Relaxed structures from a DFT study of interstitial H in amorphous Ga-Zn oxide (Ga:Zn = 1:1)

They can include metastable forms and reference structures, such as a clean host or a free molecule. Learned potentials proposed many of the starting structures, and made any amorphous part.

A periodic cell (Ga36HO90Zn36, charge +1), relaxed in HSE06:
163
Lattice="12.6413 0 0 0 12.6413 0 0 0 12.6413" pbc="T T T"
Zn 2.72 6.365 0.021
O 11.327 1.464 0.099
O 7.917 11.955 0.113
Ga 10.48 2.997 0.404
O 5.624 9.788 0.378
Zn 8.913 7.821 0.503
O 3.919 2.621 0.562
O 11.472 4.543 0.658
Ga 4.237 10.967 0.857
O 8.893 5.653 0.972
O 6.394 4.399 1.095
Ga 11.556 9.352 1.056
Zn 12.231 0.311 1.29
Zn 7.365 0.729 1.346
O 2.37 7.671 1.326
O 11.058 11.21 1.312
Zn 2.626 1.239 1.379
O 10.881 7.63 1.45
Zn 7.232 10.73 1.527
O 1.346 12.372 1.485
Zn 6.303 8.161 1.619
O 9.139 2.853 1.679
Ga 5.318 3.021 1.692
Ga 10.906 5.879 1.927
O 8.062 8.997 1.86
Ga 8.031 4.39 2.05
O 5.558 11.791 2.043
O 0.366 9.439 2.368
O 1.479 2.605 2.482
O 3.35 10.443 2.539
Ga 1.549 10.909 2.522
O 6.643 2.026 2.576
O 0.014 5.776 2.733
O 8.412 12.112 2.741
Zn 3.515 8.392 2.797
Zn 0.893 7.521 2.915
Ga 10.212 11.762 2.905
O 11.276 0.645 3.115
O 3.594 0.971 3.122
Ga 0.666 4.121 3.112
Zn 10.094 2.191 3.205
O 9.887 5.03 3.244
O 5.322 7.85 3.165
O 4.473 3.548 3.337
O 7.215 4.864 3.641
Zn 8.964 9.016 3.581
Ga 4.611 12.186 3.566
Ga 2.856 2.581 3.808
O 10.433 10.278 3.877
O 11.829 3.227 4.03
O 2.438 7.471 4.197
Ga 7.011 1.746 4.309
O 0.977 11.385 4.26
O 2.065 4.313 4.351
Zn 12.223 9.992 4.387
Zn 7.608 11.466 4.423
Zn 12.552 1.392 4.549
Ga 5.662 4.36 4.511
O 9.636 7.514 4.507
O 7.278 9.639 4.474
O 8.845 1.752 4.63
Zn 8.458 5.999 4.563
O 6.142 0.139 4.757
Ga 10.804 4.568 4.758
Ga 6.133 8.286 4.774
Ga 2.916 5.843 4.903
O 12.597 8.298 5.143
O 1.9 1.527 5.202
O 3.827 11.651 5.257
O 4.661 5.569 5.43
Ga 2.058 12.262 5.434
O 6.407 2.974 5.539
O 11.614 5.854 5.729
O 7.15 6.966 5.683
Ga 10.937 7.683 5.742
O 8.932 11.719 5.8
Ga 9.66 0.741 5.974
O 9.362 4.397 5.989
O 11.463 0.873 6.082
Zn 1.58 8.171 6.209
O 4.978 8.412 6.174
Zn 5.238 12.623 6.444
O 2.13 6.162 6.582
Zn 4.125 10.004 6.582
Zn 8.007 3.108 6.655
O 10.748 9.416 6.781
Zn 5.366 6.664 6.999
Ga 9.202 10.422 7.046
Zn 0.292 5.842 7.123
O 2.325 9.712 7.082
Zn 2.495 1.912 7.175
Ga 8.106 7.438 7.221
O 1.444 12.418 7.161
O 9.866 6.956 7.318
O 8.815 1.519 7.399
O 3.554 3.553 7.419
Ga 10.224 5.163 7.484
O 7.889 9.209 7.58
O 4.293 0.957 7.799
Zn 12.357 0.999 7.751
O 5.3 11.073 7.849
Ga 2.987 5.166 7.932
O 11.839 4.44 7.978
O 0.267 7.605 8.064
O 7.012 6.34 8.239
Ga 11.756 9.018 8.286
Ga 1.675 10.951 8.261
O 1.053 2.169 8.412
O 6.706 3.254 8.509
O 4.24 6.295 8.581
O 9.242 11.466 8.55
Zn 4.741 2.726 8.684
Zn 6.421 9.71 8.761
H 7.175 2.503 8.936
O 9.222 4.419 8.855
Ga 9.292 0.604 8.96
O 0.104 10.426 8.951
Ga 0.488 3.699 9.12
Ga 4.444 12.22 9.062
Ga 7.471 4.892 9.173
O 1.639 5.122 9.184
O 10.967 1.405 9.259
O 2.84 11.526 9.619
O 10.679 8.853 9.732
Zn 10.456 3.254 9.809
Zn 0.996 6.961 9.778
O 5.332 8.517 10.049
O 8.03 1.175 10.138
Zn 9.367 10.232 10.115
Ga 4.123 7.137 10.204
O 5.383 0.043 10.512
O 4.17 2.636 10.512
O 7.394 10.179 10.496
O 12.21 3.582 10.694
O 2.459 7.629 10.846
Zn 12.214 10.691 10.836
O 10.528 11.72 10.902
Zn 11.692 0.737 10.977
O 7.285 4.731 10.99
Zn 7.184 12.199 10.979
O 12.306 6.558 11.152
O 9.477 6.867 11.279
Ga 11.012 7.918 11.295
O 0.646 12.304 11.26
Zn 7.66 2.61 11.415
Ga 6.336 8.993 11.507
Ga 2.352 11.824 11.459
O 9.466 3.483 11.567
O 4.314 5.814 11.581
Zn 3.326 3.884 11.672
Ga 4.77 1.391 11.761
Ga 8.928 5.278 11.795
Ga 0.018 4.915 11.902
O 12.549 9.17 12.073
Zn 6.066 5.659 12.326
O 10.009 9.288 12.338
O 1.763 4.743 12.362
Zn 1.787 8.777 12.39
O 2.861 10.33 12.376
O 3.636 0.072 12.545
O 6.827 7.474 12.487
O 6.403 1.78 12.551
Zn 9.689 11.297 12.559

A periodic cell (Ga36HO90Zn36, charge +1), relaxed in r2SCAN:
163
Lattice="12.6413 0 0 0 12.6413 0 0 0 12.6413" pbc="T T T"
O 11.308 1.407 0.019
Zn 2.751 6.38 0.096
Ga 10.383 2.924 0.189
O 7.92 12.056 0.171
Zn 8.819 7.864 0.381
O 5.617 9.817 0.392
O 11.479 4.407 0.622
O 3.992 2.567 0.654
O 8.915 5.559 0.848
Ga 4.201 10.915 0.937
Ga 11.538 9.368 1.033
O 10.951 7.549 1.125
Zn 7.672 1.067 1.192
O 6.35 4.448 1.159
Zn 12.222 0.321 1.253
Zn 2.663 1.156 1.405
O 2.27 7.648 1.384
O 11.025 11.197 1.356
O 1.325 12.334 1.47
O 9.088 2.739 1.564
Zn 6.307 8.293 1.642
Zn 7.253 10.889 1.633
Ga 10.796 5.824 1.7
Ga 5.316 3.066 1.807
O 8.104 9.088 1.843
Ga 8.032 4.355 1.997
O 5.51 11.685 2.15
O 1.554 2.571 2.403
O 0.258 9.426 2.399
O 3.247 10.325 2.519
Ga 1.49 10.868 2.525
O 6.649 2 2.579
Zn 3.469 8.349 2.811
O 8.435 12.218 2.806
Ga 0.719 4.097 2.923
O 12.476 5.738 2.861
Ga 10.227 11.833 2.955
O 11.316 0.702 3.077
O 9.875 4.985 3.1
Zn 0.755 7.547 3.107
O 3.593 0.964 3.169
Zn 10.172 2.304 3.163
O 5.316 7.893 3.163
O 4.504 3.545 3.451
Zn 8.987 9.042 3.575
O 7.287 4.721 3.685
Ga 4.726 12.289 3.654
Ga 2.858 2.586 3.824
O 11.892 3.255 3.921
O 10.366 10.397 4.036
O 2.422 7.451 4.234
Ga 7.119 1.815 4.32
O 2.047 4.33 4.254
O 9.799 7.489 4.322
O 0.97 11.404 4.269
Ga 11.145 4.873 4.437
Zn 8.534 6.006 4.439
O 7.339 9.684 4.502
Zn 12.175 10.084 4.468
Zn 7.707 11.516 4.5
Zn 12.54 1.432 4.553
Ga 5.711 4.375 4.611
O 8.945 1.884 4.658
Ga 6.164 8.322 4.749
O 6.22 0.206 4.814
Ga 2.905 5.813 4.912
O 12.626 8.338 5.066
O 1.891 1.555 5.206
O 3.872 11.682 5.284
Ga 2.09 12.289 5.405
O 4.665 5.593 5.465
O 7.228 6.974 5.526
O 6.4 2.933 5.633
H 9.207 3.551 5.554
O 9.588 4.441 5.708
O 11.718 5.942 5.749
Ga 10.954 7.713 5.723
O 8.835 11.887 6.025
Ga 9.661 0.899 6.126
O 11.478 0.852 6.072
Zn 1.575 8.147 6.222
O 5.038 8.448 6.184
Zn 5.288 0.004 6.482
O 2.117 6.125 6.586
Zn 4.145 10.029 6.573
O 10.775 9.389 6.771
Zn 5.239 6.721 7.038
Ga 8.047 7.442 7.129
O 2.356 9.684 7.09
Ga 9.224 10.427 7.066
Zn 2.534 1.917 7.179
Zn 0.278 5.833 7.24
O 9.792 6.897 7.179
O 1.498 12.406 7.154
Zn 7.301 2.651 7.296
Ga 10.144 5.107 7.413
O 8.982 1.873 7.506
O 3.584 3.549 7.452
O 7.88 9.21 7.536
Zn 12.441 0.9 7.71
O 4.329 0.979 7.826
O 5.339 11.076 7.854
O 11.73 4.436 8.007
Ga 2.939 5.135 7.963
O 0.319 7.655 8.053
O 6.887 6.438 8.163
O 1.05 2.188 8.344
Ga 11.78 9.053 8.32
Ga 1.719 10.936 8.264
O 4.168 6.288 8.63
O 9.001 4.446 8.689
O 9.451 11.188 8.685
Zn 6.439 9.689 8.759
Zn 4.628 2.744 8.869
O 6.51 3.264 8.926
O 0.109 10.498 8.963
Ga 0.361 3.655 9.101
Ga 7.263 4.966 9.121
O 1.511 5.119 9.129
Ga 4.495 12.227 9.076
Zn 9.747 2.698 9.204
O 11.174 1.287 9.277
Ga 9.848 0.032 9.641
O 2.895 11.505 9.622
Zn 0.981 6.965 9.79
O 10.78 8.694 9.769
O 5.299 8.518 10.053
O 8.392 0.998 10.197
Ga 4.09 7.135 10.253
Zn 9.358 9.895 10.278
O 5.454 0.086 10.507
O 7.39 10.16 10.517
O 3.943 2.521 10.63
O 12.551 3.32 10.83
Zn 7.494 2.633 10.914
O 2.42 7.614 10.892
Zn 12.288 10.808 10.869
Zn 12.322 1.338 10.972
O 7.25 4.876 10.962
O 10.553 11.644 10.986
Zn 7.231 12.21 11
O 12.348 6.416 11.17
O 0.747 12.409 11.239
O 9.473 3.457 11.305
O 9.479 6.891 11.257
Ga 11.098 7.816 11.392
Ga 6.281 9.016 11.52
Ga 2.432 11.819 11.46
Ga 8.968 5.235 11.619
O 4.298 5.811 11.632
Ga 4.822 1.383 11.831
Zn 3.277 3.82 11.828
Ga 0.112 4.787 11.936
O 12.538 9.205 12.054
O 9.937 9.332 12.278
O 6.522 1.874 12.371
Zn 6.077 5.682 12.355
Zn 1.761 8.763 12.448
O 2.858 10.299 12.367
O 6.821 7.513 12.521
O 3.702 0.028 12.599
O 1.799 4.721 12.618
Zn 9.646 11.319 12.626

A periodic cell (Ga36HO90Zn36, charge +1), relaxed in HSE06:
163
Lattice="12.6413 0 0 0 12.6413 0 0 0 12.6413" pbc="T T T"
O 11.325 1.429 0.029
Zn 2.74 6.374 0.075
Ga 10.383 2.932 0.187
O 7.929 12.062 0.179
Zn 8.826 7.867 0.386
O 5.613 9.82 0.392
O 11.471 4.419 0.605
O 4.005 2.563 0.656
O 8.916 5.557 0.851
Ga 4.197 10.911 0.937
Ga 11.541 9.367 1.032
O 10.957 7.55 1.138
Zn 7.666 1.079 1.186
O 6.355 4.439 1.151
Zn 12.213 0.323 1.271
Zn 2.668 1.152 1.411
O 2.27 7.641 1.374
O 11.023 11.193 1.367
O 1.32 12.337 1.478
O 9.093 2.747 1.565
Zn 6.318 8.311 1.644
Zn 7.252 10.903 1.641
Ga 10.796 5.823 1.695
Ga 5.317 3.071 1.812
O 8.109 9.099 1.844
Ga 8.031 4.358 1.993
O 5.496 11.674 2.16
O 1.563 2.583 2.405
O 0.26 9.428 2.397
O 3.237 10.312 2.502
Ga 1.493 10.87 2.523
O 6.647 2.002 2.582
Zn 3.472 8.339 2.806
O 8.437 12.21 2.822
Ga 0.723 4.092 2.943
O 12.476 5.724 2.865
Ga 10.224 11.828 2.961
O 11.305 0.7 3.085
O 9.88 4.993 3.097
Zn 0.771 7.538 3.079
O 3.601 0.97 3.174
Zn 10.164 2.301 3.17
O 5.321 7.894 3.159
O 4.506 3.547 3.45
Zn 8.985 9.048 3.583
O 7.28 4.735 3.671
Ga 4.731 12.3 3.658
Ga 2.86 2.586 3.82
O 11.893 3.261 3.926
O 10.374 10.396 4.036
O 2.419 7.437 4.221
Ga 7.116 1.814 4.321
O 2.057 4.326 4.258
O 9.789 7.491 4.334
O 0.982 11.396 4.268
Ga 11.152 4.886 4.424
Zn 8.533 6.002 4.449
Zn 12.186 10.069 4.449
O 7.326 9.685 4.491
Zn 7.706 11.514 4.518
Zn 12.529 1.441 4.567
Ga 5.713 4.38 4.602
O 8.937 1.877 4.662
Ga 6.162 8.32 4.746
O 6.218 0.211 4.82
Ga 2.905 5.812 4.913
O 12.618 8.333 5.077
O 1.896 1.549 5.204
O 3.868 11.684 5.278
Ga 2.087 12.285 5.407
H 9.223 3.541 5.543
O 4.662 5.586 5.461
O 7.225 6.979 5.529
O 6.411 2.946 5.62
O 9.591 4.431 5.695
Ga 10.948 7.712 5.726
O 11.7 5.937 5.757
O 8.846 11.876 6.034
Ga 9.655 0.892 6.126
O 11.467 0.858 6.077
Zn 1.562 8.144 6.23
O 5.039 8.447 6.175
Zn 5.272 12.629 6.485
O 2.111 6.122 6.579
Zn 4.142 10.019 6.58
O 10.767 9.375 6.788
Zn 5.239 6.721 7.033
Ga 8.041 7.444 7.131
O 2.355 9.679 7.096
Ga 9.228 10.421 7.079
O 1.488 12.39 7.149
Zn 2.534 1.934 7.173
Zn 0.269 5.835 7.244
O 9.778 6.89 7.176
Zn 7.31 2.683 7.291
Ga 10.141 5.105 7.396
O 8.972 1.863 7.496
O 3.58 3.559 7.472
O 7.879 9.21 7.54
Zn 12.44 0.887 7.711
O 4.324 0.979 7.827
O 5.329 11.075 7.86
O 11.716 4.433 8.007
Ga 2.933 5.146 7.959
O 0.315 7.653 8.059
O 6.886 6.436 8.162
O 1.037 2.197 8.32
Ga 11.779 9.046 8.327
Ga 1.717 10.93 8.264
O 4.15 6.306 8.624
O 8.992 4.432 8.66
O 9.454 11.187 8.691
Zn 6.445 9.698 8.771
Zn 4.633 2.744 8.874
O 6.511 3.279 8.921
O 0.114 10.484 8.964
Ga 0.353 3.655 9.088
Ga 7.272 4.972 9.121
O 1.494 5.122 9.104
Ga 4.489 12.231 9.075
Zn 9.746 2.686 9.181
O 11.172 1.274 9.278
Ga 9.847 0.027 9.648
O 2.892 11.509 9.617
Zn 0.985 6.96 9.795
O 10.785 8.69 9.777
O 5.304 8.515 10.065
O 8.398 1 10.19
Ga 4.096 7.137 10.254
Zn 9.363 9.893 10.283
O 5.446 0.079 10.507
O 7.391 10.16 10.527
O 3.947 2.516 10.633
O 12.553 3.325 10.816
Zn 7.501 2.64 10.912
O 2.429 7.608 10.895
Zn 12.287 10.811 10.866
Zn 12.323 1.342 10.977
O 7.264 4.89 10.956
O 10.546 11.64 10.989
Zn 7.228 12.224 11.011
O 12.355 6.42 11.179
O 0.754 12.409 11.231
O 9.47 3.463 11.311
O 9.496 6.886 11.272
Ga 11.105 7.818 11.397
Ga 6.283 9.019 11.527
Ga 2.436 11.822 11.455
Ga 8.973 5.238 11.627
O 4.308 5.814 11.628
Ga 4.819 1.38 11.829
Zn 3.292 3.818 11.836
Ga 0.11 4.785 11.927
O 12.54 9.207 12.059
O 9.95 9.328 12.285
O 6.523 1.862 12.353
Zn 6.087 5.689 12.351
Zn 1.769 8.769 12.446
O 2.861 10.307 12.359
O 6.827 7.522 12.523
O 3.7 0.029 12.596
O 1.796 4.716 12.598
Zn 9.65 11.31 12.633

A periodic cell (Ga36HO90Zn36, charge +1), relaxed in r2SCAN:
163
Lattice="12.6413 0 0 0 12.6413 0 0 0 12.6413" pbc="T T T"
O 11.326 1.433 0.035
Zn 2.717 6.281 0.081
O 7.981 12.024 0.102
Ga 10.442 2.96 0.317
Zn 8.805 7.897 0.383
O 5.569 9.811 0.385
O 3.903 2.61 0.551
O 11.445 4.502 0.644
O 8.896 5.635 0.944
Ga 4.159 10.934 0.937
O 6.379 4.418 1.114
Zn 12.27 0.261 1.161
Zn 7.65 0.983 1.208
Ga 11.657 9.294 1.161
O 11.032 11.09 1.2
O 2.44 7.631 1.312
O 10.77 7.654 1.26
Zn 2.616 1.215 1.404
Zn 7.225 10.876 1.538
O 9.067 2.736 1.577
Zn 6.278 8.272 1.643
O 1.33 12.341 1.631
Ga 5.307 3.017 1.68
O 8.062 9.099 1.812
Ga 10.811 5.884 1.863
Ga 8.031 4.378 2.045
O 5.503 11.714 2.102
O 0.421 9.34 2.362
O 6.621 1.983 2.54
O 1.451 2.613 2.479
O 3.268 10.38 2.589
O 12.578 5.827 2.688
Ga 1.474 10.852 2.659
O 8.459 12.137 2.736
Zn 3.489 8.368 2.8
Ga 10.251 11.708 2.822
O 11.323 0.584 3.011
O 3.602 1.003 3.14
Zn 10.139 2.124 3.075
Ga 0.614 4.156 3.073
O 9.83 4.912 3.174
Zn 0.769 7.546 3.191
O 5.337 7.939 3.224
O 4.442 3.586 3.319
Zn 8.986 9.011 3.521
O 7.198 4.852 3.644
Ga 4.657 12.253 3.61
Ga 2.832 2.609 3.811
O 10.477 10.251 3.844
O 11.797 3.172 3.951
Ga 7.056 1.754 4.271
O 2.021 4.347 4.326
O 9.704 7.424 4.287
O 2.454 7.481 4.262
Zn 12.589 1.356 4.434
O 0.894 11.326 4.405
Zn 7.699 11.469 4.432
O 8.896 1.778 4.523
Ga 5.646 4.343 4.516
Zn 8.436 5.98 4.551
O 7.413 9.632 4.573
Ga 10.695 4.424 4.731
O 6.204 0.128 4.766
Ga 6.181 8.334 4.818
Ga 2.943 5.824 4.913
Zn 12.027 10.162 4.949
O 12.598 8.278 5.085
O 1.875 1.532 5.2
O 3.832 11.69 5.276
O 4.701 5.608 5.445
O 6.364 2.923 5.5
Ga 10.991 7.489 5.545
Ga 2.053 12.284 5.457
O 11.673 5.717 5.573
O 7.231 7.008 5.704
Ga 9.669 0.847 5.919
O 8.95 11.794 5.882
O 11.484 0.879 6.005
O 9.297 4.388 6.005
Zn 1.596 8.131 6.241
O 5.139 8.501 6.323
Zn 5.29 0.036 6.449
Zn 4.113 10.045 6.527
O 2.139 6.127 6.587
O 10.93 9.659 6.722
Zn 7.769 3.175 6.86
Zn 0.295 5.772 7.036
O 2.315 9.724 7.044
Zn 5.431 6.673 7.053
O 9.963 7.01 7.149
Zn 2.525 1.868 7.246
Ga 8.19 7.545 7.214
Ga 9.335 10.556 7.151
O 1.45 12.433 7.198
O 8.802 1.6 7.346
O 3.542 3.514 7.387
Ga 10.189 5.176 7.467
Zn 12.341 1.057 7.676
O 4.349 0.987 7.812
O 8.077 9.293 7.759
O 5.308 11.09 7.827
Ga 3.001 5.119 7.931
O 11.819 4.45 7.957
O 0.303 7.574 7.968
Ga 11.823 9.012 8.234
O 7.071 6.617 8.341
Ga 1.712 10.951 8.275
O 1.039 2.145 8.442
O 6.602 3.595 8.36
O 4.259 6.249 8.579
Zn 4.878 2.809 8.655
Zn 6.298 9.618 8.674
O 9.434 11.51 8.734
Ga 9.229 0.717 8.896
O 9.213 4.588 8.902
O 0.196 10.344 9.045
Ga 0.473 3.698 9.109
Ga 7.393 5.022 9.142
Ga 4.495 12.248 9.065
O 10.955 1.461 9.204
O 1.646 5.098 9.192
O 10.676 8.703 9.588
O 2.877 11.546 9.618
Zn 0.962 6.929 9.729
Zn 10.412 3.311 9.758
O 5.213 8.511 10.025
Zn 9.052 9.616 10.041
H 10.364 11.615 10.014
O 8.094 1.087 10.226
Ga 4.05 7.093 10.2
O 7.245 10.15 10.443
O 4.175 2.591 10.472
O 5.38 12.633 10.571
O 12.195 3.518 10.688
O 2.389 7.614 10.819
Zn 11.875 0.918 10.877
Zn 12.4 10.678 10.926
O 10.769 11.785 10.903
O 7.232 4.768 10.977
Zn 7.194 12.154 10.974
O 12.267 6.499 11.096
Zn 7.529 2.676 11.16
O 9.427 6.861 11.224
Ga 10.993 7.885 11.262
O 0.709 12.362 11.349
O 9.431 3.48 11.499
Ga 6.184 8.996 11.501
Ga 2.426 11.828 11.451
Zn 3.316 3.844 11.611
O 4.278 5.777 11.572
Ga 4.785 1.386 11.779
Ga 8.895 5.266 11.751
Ga 0.004 4.877 11.892
O 9.731 9.306 11.952
O 12.47 9.107 12.086
O 1.751 4.686 12.342
Zn 6.031 5.665 12.345
Zn 1.787 8.71 12.418
O 2.806 10.308 12.388
Zn 9.661 11.197 12.418
O 6.43 1.855 12.497
O 6.762 7.5 12.501
O 3.638 0.062 12.604

A periodic cell (Ga36HO90Zn36, charge +1), relaxed in HSE06:
163
Lattice="12.6413 0 0 0 12.6413 0 0 0 12.6413" pbc="T T T"
O 11.351 1.453 0.048
Zn 2.701 6.292 0.025
O 7.979 12.025 0.114
Ga 10.434 2.96 0.304
Zn 8.818 7.898 0.383
O 5.558 9.805 0.394
O 3.91 2.596 0.562
O 11.423 4.504 0.613
O 8.893 5.62 0.943
Ga 4.146 10.919 0.949
O 6.377 4.407 1.112
Ga 11.638 9.289 1.149
Zn 12.257 0.265 1.197
Zn 7.648 0.997 1.201
O 11.015 11.078 1.225
O 2.386 7.598 1.326
O 10.778 7.637 1.255
Zn 2.615 1.192 1.412
O 9.065 2.727 1.567
Zn 6.303 8.284 1.64
Zn 7.223 10.888 1.559
O 1.32 12.321 1.634
Ga 5.303 3.018 1.69
O 8.077 9.109 1.804
Ga 10.807 5.868 1.855
Ga 8.028 4.37 2.038
O 5.478 11.681 2.13
O 0.404 9.329 2.342
O 6.612 1.978 2.544
O 1.455 2.604 2.482
O 3.233 10.336 2.565
O 12.584 5.787 2.652
Ga 1.453 10.834 2.667
Zn 3.511 8.364 2.811
Ga 10.239 11.699 2.839
O 8.454 12.136 2.754
Zn 0.909 7.479 2.924
O 11.308 0.574 3.019
O 3.607 1.007 3.145
Zn 10.127 2.114 3.075
Ga 0.613 4.132 3.084
O 9.84 4.879 3.162
O 5.35 7.916 3.205
O 4.442 3.58 3.324
Zn 8.987 9.01 3.529
O 7.196 4.845 3.632
Ga 4.677 12.284 3.631
Ga 2.829 2.603 3.807
O 10.452 10.269 3.888
O 11.798 3.153 3.951
O 2.435 7.45 4.218
O 9.707 7.393 4.237
Ga 7.058 1.764 4.272
O 2.026 4.333 4.321
O 0.891 11.322 4.409
Zn 12.576 1.344 4.457
O 8.893 1.779 4.532
Ga 5.644 4.348 4.51
O 7.389 9.64 4.529
Zn 7.708 11.474 4.464
Zn 8.435 5.959 4.555
Ga 10.695 4.401 4.724
O 6.204 0.145 4.778
Ga 6.182 8.331 4.797
Ga 2.934 5.818 4.906
Zn 12.002 10.172 5.004
O 1.884 1.517 5.206
O 12.57 8.31 5.159
O 3.833 11.695 5.274
O 4.694 5.607 5.433
O 6.375 2.939 5.494
O 11.699 5.679 5.547
Ga 11.017 7.423 5.462
Ga 2.05 12.267 5.467
O 7.247 7.03 5.684
Ga 9.658 0.858 5.936
O 8.911 11.822 5.938
O 11.467 0.882 6.017
O 9.302 4.4 5.994
Zn 1.582 8.139 6.217
O 5.128 8.496 6.283
Zn 5.286 0.027 6.46
Zn 4.122 10.041 6.538
O 2.136 6.134 6.572
O 10.951 9.785 6.795
Zn 7.754 3.173 6.877
Zn 0.285 5.802 7.049
Zn 5.431 6.69 7.042
O 2.328 9.716 7.046
O 9.974 7.02 7.089
Zn 2.531 1.9 7.223
Ga 8.203 7.564 7.192
Ga 9.336 10.592 7.2
O 1.424 12.402 7.199
O 8.816 1.623 7.365
O 3.551 3.537 7.403
Ga 10.184 5.192 7.454
Zn 12.347 1.03 7.685
O 4.343 0.992 7.813
O 8.08 9.302 7.754
O 5.308 11.094 7.837
Ga 2.999 5.143 7.92
O 11.805 4.468 7.957
O 0.301 7.573 7.995
Ga 11.824 9.013 8.234
O 7.086 6.618 8.308
Ga 1.716 10.932 8.278
O 1.034 2.167 8.398
O 6.602 3.607 8.381
O 4.25 6.274 8.572
Zn 4.872 2.818 8.67
Zn 6.32 9.644 8.7
O 9.398 11.529 8.788
Ga 9.227 0.735 8.915
O 9.214 4.606 8.888
Ga 0.471 3.707 9.084
Ga 7.401 5.04 9.137
O 0.232 10.299 9.075
Ga 4.488 12.259 9.065
O 10.957 1.458 9.216
O 1.637 5.107 9.164
O 10.673 8.694 9.587
O 2.882 11.543 9.612
Zn 10.421 3.327 9.742
Zn 0.969 6.932 9.74
O 5.221 8.511 10.039
H 10.348 11.64 10.043
Zn 9.063 9.62 10.063
O 8.081 1.103 10.227
Ga 4.065 7.094 10.202
O 4.174 2.586 10.487
O 7.249 10.149 10.465
O 5.372 12.633 10.57
O 12.203 3.528 10.664
Zn 11.884 0.921 10.894
O 2.405 7.59 10.852
Zn 12.397 10.686 10.923
O 10.769 11.792 10.923
O 7.245 4.788 10.97
Zn 7.19 12.17 10.985
O 12.281 6.505 11.111
Zn 7.518 2.692 11.154
O 9.443 6.858 11.238
Ga 11.002 7.881 11.256
O 0.726 12.361 11.329
Ga 2.436 11.823 11.444
O 9.431 3.484 11.486
Ga 6.183 8.999 11.513
Zn 3.319 3.83 11.64
O 4.292 5.78 11.573
Ga 4.783 1.379 11.786
Ga 8.905 5.266 11.753
Ga 0 4.87 11.882
O 9.753 9.307 11.96
O 12.465 9.11 12.087
O 1.743 4.68 12.336
Zn 6.044 5.669 12.347
Zn 1.774 8.728 12.422
O 2.816 10.303 12.373
Zn 9.661 11.197 12.436
O 6.428 1.853 12.489
O 6.771 7.506 12.498
O 3.639 0.051 12.605
